Relaxed structures: GaAs0.5Sb0.5/In0.1875Al0.8125As on In0.2Ga0.8As(001)

Each layer is strained to the substrate's lattice, and an alloy is one quasirandom cell.

Bulk GaAs0.5Sb0.5, strained in its (001) plane (8 As, 16 Ga and 8 Sb atoms), relaxed in r2SCAN+rVV10:
32
Lattice="8.1148 0 0 0 8.1148 0 0 0 11.9959" pbc="T T T"
Ga 8.01 3.952 0.747
Ga 8.108 0.091 0.853
Ga 4.178 4.06 0.858
Ga 4.055 0.005 0.962
As 1.991 0.039 2.306
As 6.116 0.027 2.303
Sb 2.002 4.036 2.291
As 6.13 4.024 2.305
Ga 6.095 2.019 3.75
Ga 6.181 6.087 3.654
Ga 1.921 6.195 3.749
Ga 2.027 1.936 3.842
As 4.09 1.984 5.192
As 8.089 1.999 5.195
Sb 4.08 6.112 5.205
As 8.076 6.124 5.192
Ga 8.109 4.06 6.535
Ga 8.024 0.007 6.644
Ga 4.055 3.936 6.638
Ga 4.163 0.104 6.75
Sb 2.003 0.035 8.208
As 6.128 0.047 8.188
Sb 1.991 4.014 8.197
Sb 6.116 4.029 8.192
Ga 6.089 6.202 9.628
Ga 6.186 1.929 9.747
Ga 2.035 6.079 9.748
Ga 1.912 2.026 9.867
Sb 4.086 1.998 11.301
As 8.068 1.987 11.305
Sb 4.101 6.123 11.297
Sb 8.079 6.112 11.286

Bulk In0.1875Al0.8125As, strained in its (001) plane (In0.1875Al0.8125As), relaxed in r2SCAN+rVV10:
{"group": "Pmm2", "cell": {"a": 8.115, "b": 8.115, "c": 11.485}, "sites": [["Al", "1b", 0, 0.5, 0.0619], ["Al", "1c", 0.5, 0, 0.0628], ["Al", "1c", 0.5, 0, 0.5631], ["Al", "1d", 0.5, 0.5, 0.0627], ["Al", "1d", 0.5, 0.5, 0.5625], ["Al", "4i", 0.2554, 0.2516, 0.8147], ["Al", "4i", 0.2559, 0.2521, 0.3103], ["As", "2e", 0.2619, 0, 0.695], ["As", "2e", 0.2634, 0, 0.1929], ["As", "2f", 0.2514, 0.5, 0.1853], ["As", "2f", 0.2633, 0.5, 0.6931], ["As", "2g", 0, 0.25, 0.4222], ["As", "2g", 0, 0.2618, 0.9301], ["As", "2h", 0.5, 0.2499, 0.9414], ["As", "2h", 0.5, 0.2513, 0.4395], ["In", "1a", 0, 0, 0.0625], ["In", "1a", 0, 0, 0.5628], ["In", "1b", 0, 0.5, 0.5627]]}

A superlattice of the two layers (20 Al, 38 As, 24 Ga, 4 In and 10 Sb atoms), relaxed in r2SCAN:
96
Lattice="8.1148 0 0 0 8.1148 0 0 0 35.2376" pbc="T T T"
Ga 8.044 4.033 0.719
Ga 4.061 0 0.811
Ga 8.109 0.021 0.781
Ga 4.139 4.062 0.786
As 2.012 0.02 2.219
As 6.1 0.012 2.212
As 6.114 4.041 2.225
Sb 2.01 4.05 2.279
Ga 6.152 6.089 3.603
Ga 6.095 2.018 3.665
Ga 1.938 6.21 3.719
Ga 2.025 1.918 3.778
As 4.094 1.976 5.139
As 8.083 1.993 5.139
As 8.068 6.129 5.137
Sb 4.081 6.113 5.194
Ga 8.108 4.06 6.496
Ga 8.026 0.006 6.607
Ga 4.056 3.922 6.612
Ga 4.167 0.111 6.727
Sb 2.001 0.036 8.188
As 6.135 0.051 8.164
Sb 1.988 4.01 8.177
Sb 6.119 4.027 8.174
Ga 6.09 6.21 9.613
Ga 6.187 1.924 9.738
Ga 2.036 6.079 9.738
Ga 1.907 2.022 9.861
Sb 4.087 1.982 11.3
As 8.063 1.975 11.31
Sb 4.105 6.139 11.296
Sb 8.077 6.115 11.289
Ga 8.003 3.945 12.745
Ga 4.196 4.059 12.832
Ga 8.111 0.087 12.882
Ga 4.054 0.006 12.998
Sb 2.019 4.03 14.251
As 6.123 4.018 14.313
As 1.986 0.043 14.362
As 6.124 0.028 14.354
Ga 6.182 6.068 15.694
Ga 6.086 2.036 15.806
Ga 1.921 6.149 15.754
Ga 2.042 1.984 15.869
As 8.105 2.11 17.227
As 8.095 6.002 17.22
Sb 4.067 6.096 17.228
As 4.078 2.014 17.279
Al 8.114 4.051 18.726
In 8.094 0.001 18.758
Al 4.077 0.086 18.787
Al 4.057 3.968 18.76
As 2.034 4.042 20.169
As 6.08 4.043 20.172
As 2.13 0.014 20.259
As 5.982 0.016 20.296
Al 2.062 2.046 21.636
Al 6.051 2.055 21.649
Al 2.082 6.069 21.607
Al 6.033 6.063 21.619
As 0.002 2.034 22.948
As 0.003 6.083 22.907
As 4.054 2.044 23.12
As 4.054 6.074 23.114
Al 4.056 0 24.545
Al 4.055 4.06 24.542
In 0.001 4.069 24.557
In 0 8.105 24.551
As 2.143 4.062 26.057
As 5.971 4.061 26.057
As 2.13 8.114 26.076
As 5.983 8.113 26.076
Al 2.078 2.045 27.46
Al 6.035 2.043 27.463
Al 2.079 6.073 27.463
Al 6.034 6.074 27.467
As 0.001 2.128 28.783
As 0.001 5.99 28.785
As 4.054 2.031 28.943
As 4.053 6.086 28.942
In 0.011 0.002 30.306
Al 0 4.059 30.306
Al 4.049 8.113 30.348
Al 4.056 4.061 30.355
As 2.018 4.061 31.757
As 6.095 4.061 31.753
As 5.997 8.112 31.813
As 2.119 8.112 31.851
Al 6.065 2.031 33.174
Al 2.048 2.05 33.202
Al 2.038 6.065 33.216
Al 6.078 6.086 33.188
As 4.071 2.038 34.621
As 8.1 2.014 34.555
As 4.073 6.081 34.62
As 8.102 6.098 34.595
